Relaxed structures from a DFT study of interstitial H in amorphous InGaZnO4 of low density (5.24 g/cm³)

They can include metastable forms and reference structures, such as a clean host or a free molecule. Learned potentials proposed many of the starting structures, and made any amorphous part.

A periodic cell (Ga24HIn24O96Zn24, charge +1), relaxed in r2SCAN:
169
Lattice="13.4297 0 0 0 13.4297 0 0 0 13.4297" pbc="T T T"
In 11.487 0.286 -0.001
Zn 4.273 5.98 0.03
In 7.764 5.187 0.059
O 4.135 2.19 0.196
O 8.88 9.773 0.237
O 5.416 10.088 0.269
O 6.998 1.815 0.379
O 12.468 2.444 0.703
O 11.34 7.955 0.82
O 9.953 1.553 0.949
Ga 9.642 11.251 1.141
O 1.931 0.096 1.247
O 1.801 3.024 1.406
O 8.454 6.467 1.498
O 3.536 5.265 1.629
H 2.498 7.921 1.636
In 9.451 8.208 1.566
In 13.21 8.278 1.748
Ga 4.788 10.912 1.707
O 5.05 12.824 1.686
O 8.078 3.833 1.77
O 12.444 13.201 1.753
In 0.484 1.351 2.024
Ga 3.574 3.405 1.985
Ga 6.782 2.6 2.079
O 3.079 10.691 2.19
O 8.581 12.244 2.233
In 11.09 2.857 2.275
O 1.892 7.804 2.391
O 10.748 10.475 2.392
Zn 9.308 0.528 2.482
Zn 2.913 12.646 2.562
O 5.167 2.931 2.81
O 10.82 4.77 2.92
Zn 8.873 5.154 2.925
O 6.203 10.691 2.877
Zn 12.375 11.6 2.865
O 0.082 9.905 3.041
O 7.543 1.237 3.063
In 6.648 12.759 3.055
In 2.476 5.884 3.316
O 12.296 7.333 3.381
Zn 2.027 9.732 3.442
O 8.752 8.515 3.489
O 12.717 2.326 3.599
O 0.526 4.972 3.557
O 2.978 3.853 3.844
Ga 12.207 5.553 3.845
O 1.69 1.497 3.864
O 10.15 1.549 3.895
Zn 9.682 10.228 3.973
Ga 1.176 3.272 4.191
Ga 6.645 9.741 4.336
O 3.031 12.522 4.436
O 6.225 7.987 4.54
O 12.152 12.676 4.548
O 8.046 5.507 4.639
Ga 11.785 1.045 4.669
Ga 7.967 7.327 4.713
Zn 4.636 3.175 4.807
Zn 8.17 1.309 4.934
In 12.668 8.711 4.866
O 3.356 6.573 5.022
O 8.119 10.635 5.128
O 6.647 13.13 5.098
Ga 2.608 0.678 5.244
O 2.912 9.373 5.174
Zn 4.494 8.158 5.432
O 11.013 9.84 5.389
O 6.664 2.541 5.543
Zn 3.68 11.176 5.574
O 4.184 1.492 5.709
O 11.925 5.571 5.673
O 5.486 10.43 5.691
O 0.343 10.234 5.864
O 1.021 3.634 5.986
O 0.57 7.561 6.049
In 7.45 4.278 6.256
O 8.693 7.875 6.296
In 12.178 11.534 6.29
Ga 6.827 11.623 6.253
Ga 5.807 0.993 6.453
O 11.806 1.541 6.45
O 4.761 4.378 6.547
Ga 1.616 9.075 6.505
O 1.509 0.693 6.707
O 8.582 0.73 6.697
In 0.363 5.533 6.675
Ga 3.594 5.802 6.664
Zn 11 4.495 6.911
In 9.458 9.8 6.89
O 9.349 3.705 6.968
Zn 10 1.909 7.218
In 0.198 2.265 7.292
O 4.567 7.35 7.313
O 3.064 11.605 7.433
O 10.382 11.644 7.372
O 5.839 12.735 7.412
O 7.155 5.616 7.811
O 2.146 5.71 7.802
O 7.811 10.915 7.8
O 12.638 4.106 7.998
In 8.888 6.854 8.083
O 13.042 12.001 8.103
O 5.744 1.78 8.211
Zn 4.864 3.455 8.219
O 2.069 8.903 8.242
In 8.875 12.792 8.208
Ga 4.643 11.694 8.319
In 1.511 12.747 8.278
Ga 5.967 6.9 8.38
O 10.066 8.609 8.501
Zn 12.013 0.018 8.657
O 5.255 10.049 8.844
O 10.337 0.806 8.922
Zn 1.324 7.222 8.858
O 0.158 1.171 9.054
O 12.963 6.696 9.095
O 7.368 7.958 9.097
O 10.153 5.794 9.332
In 3.748 8.734 9.446
In 7.21 10 9.641
Ga 5.87 0.698 9.689
In 11.293 7.695 9.787
O 4.58 12.731 9.845
O 7.501 13.222 9.752
O 4.438 4.038 9.92
In 12.499 4.83 9.964
O 5.096 6.995 10.037
Zn 3.578 5.666 10.398
O 1.742 12.616 10.363
O 2.436 7.266 10.453
Zn 10.503 1.694 10.59
O 10.971 3.584 10.79
O 8.738 11.013 10.787
Zn 0.623 0.795 10.887
Zn 6.891 7.22 11.012
Ga 3.327 12.038 11.066
Ga 9.767 5.099 11.154
O 3.527 10.145 11.162
O 5.724 1.525 11.318
O 11.428 8.963 11.438
Ga 8.27 12.766 11.382
O 6.397 9.094 11.521
O 12.164 1.026 11.621
O 0.123 4.223 11.638
O 11.383 6.192 11.557
O 8.368 6.262 11.684
O 9.199 0.888 11.816
In 4.873 3.357 11.877
Zn 10.169 10.298 11.909
O 1.71 1.744 12.123
O 3.188 4.826 12.187
Zn 12.236 2.978 12.297
Zn 1.938 7.603 12.252
Ga 4.641 9.212 12.333
O 8.984 3.814 12.454
Ga 11.962 7.596 12.59
O 3.78 12.892 12.611
O 7.084 12.315 12.683
O 5.83 4.981 12.848
In 1.633 3.701 12.887
Zn 7.177 10.37 12.935
O 3.7 7.799 13.037
Ga 8.673 2.127 13.11
O 10.441 11.926 13.058
In 5.646 0.338 13.165
O 0.313 7.725 13.172
Ga 2.797 0.885 13.297

A periodic cell (Ga24HIn24O96Zn24, charge +1), relaxed in HSE06:
169
Lattice="13.4297 0 0 0 13.4297 0 0 0 13.4297" pbc="T T T"
In 11.507 0.281 0.016
In 7.739 5.171 0.044
Zn 4.261 5.974 0.04
O 4.162 2.166 0.155
O 8.876 9.788 0.257
O 5.434 10.056 0.287
O 7.015 1.782 0.395
O 12.495 2.453 0.718
O 11.323 7.982 0.832
O 9.979 1.576 0.929
Ga 9.643 11.26 1.155
O 1.956 0.115 1.257
O 1.833 3.021 1.377
O 8.444 6.453 1.462
In 9.413 8.191 1.531
H 2.485 7.908 1.631
O 3.544 5.283 1.657
Ga 4.813 10.906 1.708
O 5.068 12.813 1.683
O 12.484 13.215 1.75
O 8.029 3.845 1.759
In 13.195 8.294 1.751
In 0.51 1.361 2.024
Ga 3.563 3.431 2.011
Ga 6.761 2.595 2.074
O 3.109 10.687 2.197
O 8.556 12.296 2.168
In 11.127 2.849 2.279
O 1.88 7.798 2.381
O 10.742 10.537 2.426
Zn 9.287 0.573 2.456
Zn 2.936 12.636 2.56
O 5.15 2.929 2.807
O 10.826 4.756 2.907
Zn 8.869 5.148 2.9
O 6.216 10.698 2.889
Zn 12.378 11.624 2.882
O 0.082 9.901 3.044
In 6.66 12.764 3.046
O 7.53 1.252 3.078
In 2.452 5.887 3.313
O 12.326 7.331 3.385
Zn 2.032 9.726 3.427
O 0.522 4.963 3.54
O 8.801 8.466 3.476
O 12.737 2.321 3.6
O 2.961 3.863 3.847
Ga 12.208 5.55 3.829
O 1.692 1.507 3.871
O 10.178 1.55 3.869
Zn 9.696 10.17 3.99
Ga 1.166 3.272 4.201
Ga 6.627 9.752 4.354
O 2.997 12.515 4.444
O 6.241 7.994 4.534
O 8.059 5.508 4.633
O 12.164 12.684 4.582
Ga 11.793 1.051 4.673
Ga 7.98 7.327 4.715
Zn 4.619 3.184 4.821
Zn 8.151 1.295 4.946
In 12.673 8.703 4.869
O 3.327 6.563 5.014
O 8.121 10.609 5.134
O 6.66 13.125 5.09
Ga 2.603 0.676 5.243
O 2.906 9.363 5.174
Zn 4.487 8.127 5.406
O 11.021 9.813 5.413
O 6.679 2.547 5.585
Zn 3.664 11.171 5.581
O 4.194 1.474 5.675
O 11.941 5.551 5.655
O 5.484 10.448 5.694
O 0.332 10.214 5.875
O 1.008 3.639 5.99
O 0.551 7.556 6.066
In 7.506 4.276 6.249
Ga 6.837 11.625 6.249
O 8.704 7.865 6.302
In 12.176 11.512 6.297
O 11.824 1.59 6.441
Ga 5.793 0.992 6.453
Ga 1.612 9.06 6.504
O 4.701 4.359 6.557
O 1.548 0.727 6.737
O 8.637 0.685 6.677
In 0.362 5.53 6.67
Ga 3.573 5.799 6.659
Zn 11.038 4.458 6.891
In 9.461 9.785 6.904
O 9.376 3.695 6.974
Zn 10.011 1.891 7.23
In 0.21 2.274 7.304
O 4.578 7.326 7.276
O 3.069 11.616 7.443
O 10.396 11.61 7.396
O 5.839 12.732 7.397
O 7.16 5.621 7.781
O 2.125 5.725 7.794
O 7.817 10.915 7.801
O 12.659 4.125 8.018
In 8.879 6.858 8.095
O 13.06 12.021 8.079
O 5.714 1.767 8.208
Zn 4.83 3.44 8.226
O 2.086 8.891 8.234
In 8.896 12.777 8.204
Ga 4.651 11.698 8.316
In 1.52 12.753 8.271
Ga 5.961 6.895 8.356
O 10.061 8.596 8.508
Zn 12.03 0.02 8.672
O 10.345 0.789 8.933
Zn 1.314 7.226 8.872
O 5.247 10.053 8.856
O 0.158 1.184 9.057
O 7.354 7.959 9.084
O 12.955 6.71 9.164
O 10.132 5.815 9.355
In 3.74 8.745 9.46
In 7.201 9.994 9.631
Ga 5.873 0.699 9.685
O 7.51 13.235 9.721
In 11.274 7.695 9.805
O 4.588 12.729 9.841
O 4.419 4.035 9.929
In 12.488 4.838 9.983
O 5.084 7.002 10.004
O 1.752 12.615 10.346
Zn 3.578 5.675 10.418
O 2.435 7.286 10.463
Zn 10.496 1.691 10.601
O 10.964 3.593 10.798
O 8.716 11.016 10.788
Zn 0.626 0.789 10.886
Zn 6.878 7.227 10.998
Ga 3.331 12.04 11.06
Ga 9.756 5.106 11.166
O 3.534 10.147 11.171
O 5.744 1.534 11.307
O 11.41 8.967 11.44
Ga 8.238 12.776 11.359
O 6.388 9.098 11.509
O 12.158 1.026 11.642
O 0.119 4.219 11.641
O 11.359 6.203 11.587
O 8.337 6.245 11.68
O 9.179 0.881 11.81
In 4.87 3.352 11.866
Zn 10.179 10.337 11.904
O 1.71 1.736 12.125
O 3.181 4.818 12.197
Zn 12.233 2.979 12.308
Zn 1.924 7.65 12.256
Ga 4.643 9.214 12.344
O 8.963 3.808 12.447
Ga 11.944 7.615 12.604
O 7.043 12.315 12.639
O 3.78 12.894 12.6
O 5.813 4.969 12.84
In 1.635 3.687 12.865
Zn 7.178 10.377 12.921
O 3.697 7.8 13.03
Ga 8.671 2.12 13.105
O 10.475 11.924 13.084
In 5.64 0.349 13.152
O 0.292 7.764 13.181
Ga 2.806 0.887 13.294

A periodic cell (Ga24HIn24O96Zn24, charge -1), relaxed in r2SCAN:
169
Lattice="13.4297 0 0 0 13.4297 0 0 0 13.4297" pbc="T T T"
In 11.49 0.3 0.039
In 7.807 5.24 0.048
Zn 4.285 6.045 0.088
O 3.995 2.393 0.18
O 8.874 9.761 0.231
O 6.958 1.917 0.319
O 5.323 10.249 0.297
O 12.441 2.334 0.745
O 11.389 7.896 0.812
O 9.912 1.549 0.974
Ga 9.593 11.262 1.137
O 2.031 0.066 1.293
O 1.72 3.032 1.498
O 8.562 6.499 1.476
O 3.436 5.268 1.59
In 9.555 8.257 1.643
O 12.48 13.119 1.746
O 5.049 13.253 1.691
O 8.005 3.878 1.763
In 13.231 8.082 1.82
Ga 3.526 3.437 2.014
Ga 4.77 9.714 1.972
In 0.534 1.251 2.081
Ga 6.728 2.605 2.07
O 8.506 12.222 2.225
In 11.095 2.805 2.324
H 4.832 8.203 2.336
O 3.197 10.565 2.285
O 10.672 10.416 2.369
Zn 3.31 12.5 2.363
Zn 9.223 0.512 2.478
O 1.664 7.738 2.609
O 5.144 3.031 2.833
Zn 12.391 11.519 2.838
Zn 8.855 5.157 2.919
O 6.169 10.61 2.897
O 7.488 1.233 3.031
O 10.771 4.69 3.014
O 13.418 9.85 3.037
In 6.51 12.709 2.986
In 2.4 5.962 3.303
Zn 2 9.546 3.34
O 12.035 7.306 3.457
O 8.714 8.541 3.519
O 12.699 2.241 3.62
O 0.412 4.983 3.672
O 1.692 1.543 3.892
O 10.123 1.478 3.907
O 2.93 3.929 3.859
Ga 12.084 5.539 4
Zn 9.692 10.242 4.009
Ga 1.147 3.301 4.199
O 3.16 12.569 4.333
Ga 6.689 9.755 4.4
O 12.117 12.612 4.527
Ga 11.761 0.975 4.678
O 8.067 5.517 4.657
O 6.291 8.009 4.729
Zn 4.594 3.236 4.814
Ga 8.018 7.332 4.769
In 12.674 8.705 4.839
Zn 8.123 1.257 4.903
O 3.392 6.549 5.021
O 6.636 13.143 5.045
Ga 2.645 0.658 5.189
O 2.934 9.364 5.176
O 8.162 10.669 5.176
Zn 4.482 8.141 5.414
O 11.02 9.848 5.42
Zn 3.68 11.178 5.473
O 6.689 2.552 5.561
O 4.175 1.545 5.722
O 5.513 10.49 5.72
O 11.834 5.542 5.842
O 0.348 10.221 5.864
O 1.01 3.625 6.012
O 0.555 7.553 6.067
Ga 6.856 11.688 6.241
In 7.507 4.274 6.278
O 8.816 7.887 6.315
In 12.198 11.519 6.292
Ga 5.794 1.04 6.449
O 11.827 1.429 6.477
Ga 1.631 9.067 6.479
O 4.757 4.393 6.565
O 1.527 0.673 6.663
O 8.617 0.7 6.668
In 0.337 5.515 6.682
Ga 3.584 5.812 6.67
In 9.483 9.838 6.932
O 9.373 3.702 7.022
Zn 10.021 1.914 7.165
In 0.204 2.243 7.284
Zn 10.945 4.663 7.345
O 4.537 7.366 7.348
O 3.095 11.632 7.381
O 10.42 11.669 7.423
O 5.881 12.797 7.411
O 2.132 5.708 7.799
O 7.162 5.661 7.8
O 7.825 10.957 7.816
O 12.704 4.086 8.118
In 8.877 6.911 8.12
O 13.068 11.996 8.099
O 5.754 1.824 8.223
Zn 4.883 3.5 8.242
O 2.07 8.941 8.23
In 1.536 12.747 8.246
In 8.89 12.822 8.237
Ga 4.669 11.723 8.267
Ga 5.96 6.932 8.381
Zn 12.013 0.02 8.605
O 10.04 8.664 8.596
Zn 1.363 7.242 8.835
O 10.353 0.838 8.927
O 5.274 10.092 8.852
O 0.176 1.16 9.047
O 13.008 6.705 9.125
O 7.355 8.013 9.088
O 10.221 5.745 9.191
In 3.75 8.78 9.44
Ga 5.872 0.738 9.701
In 7.229 10.057 9.664
In 11.341 7.714 9.773
O 4.58 12.774 9.793
O 7.504 13.264 9.774
O 4.489 4.104 9.942
In 12.648 4.845 10.069
O 5.127 7.048 10.053
O 1.751 12.633 10.338
Zn 3.62 5.738 10.428
O 2.449 7.317 10.444
Zn 10.553 1.716 10.598
O 8.815 11.084 10.729
O 11.044 3.607 10.805
Zn 0.638 0.79 10.886
Zn 6.901 7.269 11.023
Ga 3.348 12.098 11.04
Ga 9.821 5.085 11.127
O 3.557 10.216 11.133
O 5.699 1.561 11.333
O 11.442 8.988 11.441
Ga 8.316 12.795 11.388
O 11.396 6.234 11.492
O 6.458 9.169 11.546
O 12.173 1.02 11.637
O 8.405 6.255 11.588
O 9.207 0.944 11.811
O 0.166 4.268 11.792
In 4.916 3.428 11.907
Zn 10.154 10.306 11.913
O 1.641 1.751 12.187
O 3.208 4.91 12.183
Zn 12.335 2.935 12.349
Zn 2.008 7.609 12.304
Ga 4.681 9.319 12.315
O 9.034 3.851 12.466
O 3.798 13 12.549
Ga 12.015 7.62 12.571
O 7.136 12.33 12.686
O 5.865 5.084 12.841
O 3.818 7.827 12.906
In 1.752 3.717 12.973
Ga 8.67 2.167 13.12
O 0.346 7.677 13.143
Zn 7.131 10.409 13.084
O 10.41 11.955 13.069
In 5.68 0.323 13.177
Ga 2.802 0.921 13.332

A periodic cell (Ga24HIn24O96Zn24, charge -1), relaxed in HSE06:
169
Lattice="13.4297 0 0 0 13.4297 0 0 0 13.4297" pbc="T T T"
In 7.78 5.216 0.03
In 11.513 0.3 0.058
Zn 4.273 6.041 0.091
O 4.017 2.387 0.169
O 8.875 9.778 0.247
O 6.977 1.885 0.34
O 5.348 10.217 0.305
O 12.456 2.34 0.76
O 11.371 7.919 0.821
O 9.936 1.567 0.962
Ga 9.601 11.271 1.149
O 2.045 0.082 1.291
O 8.545 6.483 1.433
O 1.739 3.023 1.465
O 3.443 5.273 1.605
In 9.512 8.235 1.598
O 12.516 13.129 1.745
O 5.065 13.243 1.693
O 7.962 3.891 1.754
In 13.214 8.093 1.824
Ga 3.524 3.445 2.01
Ga 4.782 9.725 1.981
In 0.555 1.256 2.082
Ga 6.715 2.601 2.074
O 8.481 12.269 2.159
In 11.126 2.796 2.337
O 3.203 10.562 2.277
H 4.836 8.213 2.368
O 10.672 10.476 2.401
Zn 3.313 12.5 2.369
Zn 9.21 0.548 2.462
O 1.642 7.72 2.595
O 5.132 3.028 2.833
Zn 8.851 5.153 2.895
O 6.168 10.622 2.919
Zn 12.393 11.531 2.853
O 10.772 4.676 3.009
O 13.415 9.84 3.044
In 6.526 12.716 2.982
O 7.486 1.251 3.051
In 2.374 5.95 3.288
Zn 2.004 9.529 3.317
O 12.062 7.296 3.464
O 8.773 8.487 3.502
O 12.718 2.234 3.625
O 0.403 4.966 3.662
O 2.907 3.923 3.845
O 1.688 1.538 3.901
O 10.157 1.47 3.888
Ga 12.082 5.531 3.995
Zn 9.705 10.179 4.024
Ga 1.136 3.292 4.206
O 3.137 12.558 4.344
Ga 6.659 9.774 4.43
O 12.14 12.611 4.558
Ga 11.779 0.971 4.685
O 8.077 5.52 4.652
O 6.301 8.019 4.711
Zn 4.562 3.244 4.815
Ga 8.025 7.336 4.766
In 12.679 8.694 4.842
Zn 8.114 1.244 4.92
O 3.36 6.524 5.004
O 6.653 13.136 5.039
Ga 2.645 0.653 5.191
O 2.932 9.349 5.171
O 8.162 10.642 5.181
Zn 4.472 8.096 5.373
O 11.028 9.82 5.444
Zn 3.666 11.168 5.486
O 6.717 2.551 5.615
O 4.189 1.532 5.69
O 5.514 10.511 5.742
O 11.846 5.529 5.837
O 0.34 10.195 5.876
O 0.998 3.625 6.015
O 0.544 7.542 6.075
Ga 6.87 11.698 6.242
In 7.561 4.274 6.271
O 8.807 7.887 6.321
In 12.199 11.493 6.3
Ga 5.783 1.051 6.461
O 11.854 1.447 6.476
Ga 1.632 9.046 6.473
O 4.697 4.37 6.569
O 1.569 0.705 6.695
O 8.678 0.657 6.651
In 0.338 5.508 6.675
Ga 3.561 5.805 6.66
In 9.484 9.829 6.942
O 9.4 3.694 7.03
Zn 10.041 1.902 7.172
In 0.217 2.251 7.296
O 4.548 7.339 7.3
Zn 10.964 4.67 7.357
O 3.104 11.644 7.396
O 10.436 11.636 7.447
O 5.887 12.805 7.401
O 2.113 5.72 7.791
O 7.166 5.665 7.772
O 7.834 10.963 7.82
O 12.723 4.105 8.138
In 8.867 6.917 8.123
O 13.089 12.012 8.075
O 5.716 1.817 8.232
Zn 4.841 3.49 8.248
O 2.092 8.925 8.217
In 1.547 12.753 8.243
In 8.915 12.812 8.234
Ga 4.683 11.732 8.265
Ga 5.955 6.931 8.35
Zn 12.033 0.027 8.602
O 10.036 8.652 8.597
Zn 1.356 7.245 8.846
O 10.365 0.823 8.936
O 5.268 10.099 8.863
O 0.178 1.172 9.05
O 7.343 8.012 9.072
O 10.211 5.761 9.189
O 13.003 6.723 9.192
In 3.742 8.796 9.454
Ga 5.873 0.745 9.709
In 7.222 10.05 9.653
O 7.518 13.294 9.745
In 11.324 7.716 9.785
O 4.598 12.77 9.798
O 4.465 4.105 9.95
O 5.113 7.058 10.013
In 12.633 4.857 10.086
O 1.766 12.637 10.326
Zn 3.616 5.751 10.446
O 2.448 7.342 10.452
Zn 10.55 1.71 10.608
O 8.791 11.089 10.732
O 11.031 3.619 10.807
Zn 0.644 0.792 10.887
Zn 6.886 7.27 11.002
Ga 3.358 12.105 11.039
Ga 9.808 5.089 11.132
O 3.565 10.222 11.143
O 5.707 1.57 11.337
O 11.428 8.995 11.437
Ga 8.287 12.81 11.363
O 11.366 6.25 11.509
O 6.451 9.167 11.531
O 8.372 6.229 11.572
O 12.172 1.028 11.66
O 9.195 0.937 11.81
O 0.15 4.269 11.797
In 4.898 3.426 11.897
Zn 10.17 10.349 11.906
O 1.661 1.756 12.173
O 3.191 4.903 12.191
Zn 1.991 7.653 12.307
Ga 4.684 9.316 12.323
Zn 12.316 2.944 12.364
O 9.018 3.843 12.464
O 3.803 13.013 12.543
Ga 11.995 7.641 12.58
O 7.1 12.334 12.642
O 5.847 5.072 12.827
O 3.811 7.829 12.902
In 1.739 3.71 12.952
Ga 8.673 2.159 13.12
O 0.322 7.712 13.149
Zn 7.138 10.421 13.058
O 10.447 11.955 13.094
In 5.678 0.33 13.182
Ga 2.812 0.933 13.33

A periodic cell (Ga24HIn24O96Zn24, charge +1), relaxed in r2SCAN:
169
Lattice="13.4297 0 0 0 13.4297 0 0 0 13.4297" pbc="T T T"
In 7.872 5.222 0.043
In 11.514 0.274 0.054
O 8.928 9.749 0.204
O 5.425 10.104 0.191
O 6.958 1.854 0.344
O 12.499 2.419 0.792
O 11.424 7.864 0.766
O 9.95 1.588 0.926
Ga 9.618 11.261 1.107
O 1.981 0.129 1.276
O 1.87 3.177 1.445
O 8.599 6.479 1.479
O 3.675 5.557 1.636
In 9.589 8.239 1.609
Ga 4.774 10.902 1.629
O 5.029 12.818 1.625
O 7.928 3.896 1.77
H 2.996 6.245 1.782
In 13.26 8.005 1.78
O 12.518 13.158 1.762
In 0.547 1.376 2.045
Ga 6.625 2.663 2.033
O 3.092 10.693 2.2
O 8.566 12.256 2.215
In 11.106 2.819 2.345
Ga 3.387 3.796 2.295
O 10.711 10.423 2.337
Zn 9.198 0.587 2.403
O 1.746 7.577 2.534
Zn 2.942 12.631 2.571
O 5.023 3.125 2.82
O 6.196 10.7 2.801
Zn 12.419 11.498 2.79
Zn 8.782 5.145 2.939
O 7.433 1.292 3.002
O 0.047 9.775 2.998
In 6.607 12.77 3.005
O 10.673 4.639 3.129
Zn 2.084 9.452 3.209
O 12.004 7.258 3.417
O 8.688 8.572 3.453
O 12.719 2.222 3.653
O 0.229 4.946 3.744
O 10.123 1.457 3.882
O 1.788 1.656 3.853
Zn 9.641 10.296 3.931
O 2.789 4.189 4.024
Ga 11.928 5.537 4.119
In 1.907 6.228 4.083
Ga 6.661 9.745 4.244
Ga 1.036 3.308 4.284
O 3.078 12.616 4.439
O 6.226 8.009 4.523
O 12.185 12.566 4.502
Ga 11.754 0.914 4.659
O 8.025 5.543 4.668
Ga 7.954 7.358 4.689
In 12.599 8.683 4.756
Zn 8.151 1.33 4.873
Zn 4.629 3.303 4.873
O 6.605 13.151 5.045
O 2.892 9.358 5.081
O 8.085 10.692 5.071
Ga 2.627 0.758 5.244
O 3.563 6.635 5.171
O 10.968 9.857 5.324
O 6.668 2.578 5.496
Zn 4.58 8.275 5.532
Zn 3.605 11.161 5.496
O 5.447 10.411 5.621
O 4.18 1.602 5.728
O 0.746 7.323 5.684
O 11.751 5.652 5.967
O 0.217 9.978 5.984
O 0.903 3.621 6.082
Ga 6.786 11.622 6.192
In 7.481 4.281 6.274
O 8.652 7.947 6.267
In 12.184 11.459 6.26
Ga 5.816 1.012 6.392
Ga 1.641 8.917 6.383
O 11.793 1.36 6.458
O 8.566 0.721 6.635
O 4.828 4.42 6.61
O 1.511 0.695 6.693
Ga 3.667 5.844 6.795
In 9.457 9.833 6.847
In 0.235 5.483 6.863
O 9.35 3.667 6.966
Zn 10.007 1.894 7.153
In 0.127 2.19 7.326
Zn 10.864 4.653 7.426
O 3.033 11.558 7.387
O 10.402 11.657 7.366
O 5.805 12.733 7.351
O 4.62 7.405 7.476
O 7.809 10.922 7.732
O 7.231 5.638 7.831
O 2.142 5.671 7.806
In 8.934 6.918 8.02
O 2.094 8.789 8.124
O 13.053 11.943 8.052
O 5.816 1.758 8.162
Zn 4.93 3.416 8.232
O 12.617 3.994 8.163
In 8.867 12.803 8.154
Ga 4.619 11.677 8.252
In 1.501 12.719 8.25
O 10.21 8.586 8.38
Ga 6.068 6.898 8.462
Zn 11.95 13.357 8.564
O 5.285 10.058 8.795
O 10.322 0.803 8.908
Zn 1.396 7.171 8.906
O 13.021 6.611 8.958
O 0.117 1.065 9.057
O 7.467 8.013 9.101
O 10.214 5.725 9.178
In 3.801 8.686 9.338
Ga 5.897 0.631 9.61
In 7.235 10.077 9.611
In 11.378 7.676 9.709
O 7.476 13.078 9.705
O 4.534 12.734 9.768
O 4.504 4.021 9.918
In 12.657 4.802 10.082
O 5.227 6.984 10.121
O 1.723 12.553 10.337
Zn 3.709 5.67 10.445
O 2.525 7.242 10.441
Zn 10.55 1.681 10.582
O 11.052 3.579 10.818
O 8.813 11.021 10.754
Zn 0.576 0.694 10.884
Zn 7.043 7.285 11.018
Ga 3.323 11.968 10.995
Ga 9.842 5.055 11.106
O 3.559 10.088 11.059
O 5.873 1.473 11.225
O 11.48 6.216 11.423
O 11.477 8.957 11.37
Ga 8.302 12.758 11.352
O 6.496 9.144 11.478
O 8.507 6.268 11.632
O 12.152 1.028 11.669
O 9.171 0.914 11.763
In 5.008 3.287 11.834
O 0.206 4.217 11.769
Zn 10.209 10.285 11.894
O 1.585 1.633 12.201
O 3.318 4.79 12.202
Ga 4.72 9.211 12.224
Zn 2.052 7.602 12.283
Zn 12.324 2.933 12.367
O 9.035 3.811 12.442
Ga 12.056 7.614 12.522
O 3.782 12.751 12.566
O 7.131 12.317 12.675
O 5.959 4.922 12.803
In 1.813 3.604 12.86
O 3.861 7.752 12.888
Zn 7.22 10.373 12.944
O 10.448 11.943 13.046
In 5.645 0.32 13.086
Ga 8.648 2.127 13.076
O 0.388 7.67 13.112
Ga 2.812 0.756 13.227
Zn 4.473 5.992 13.338
O 4.169 2.023 13.364
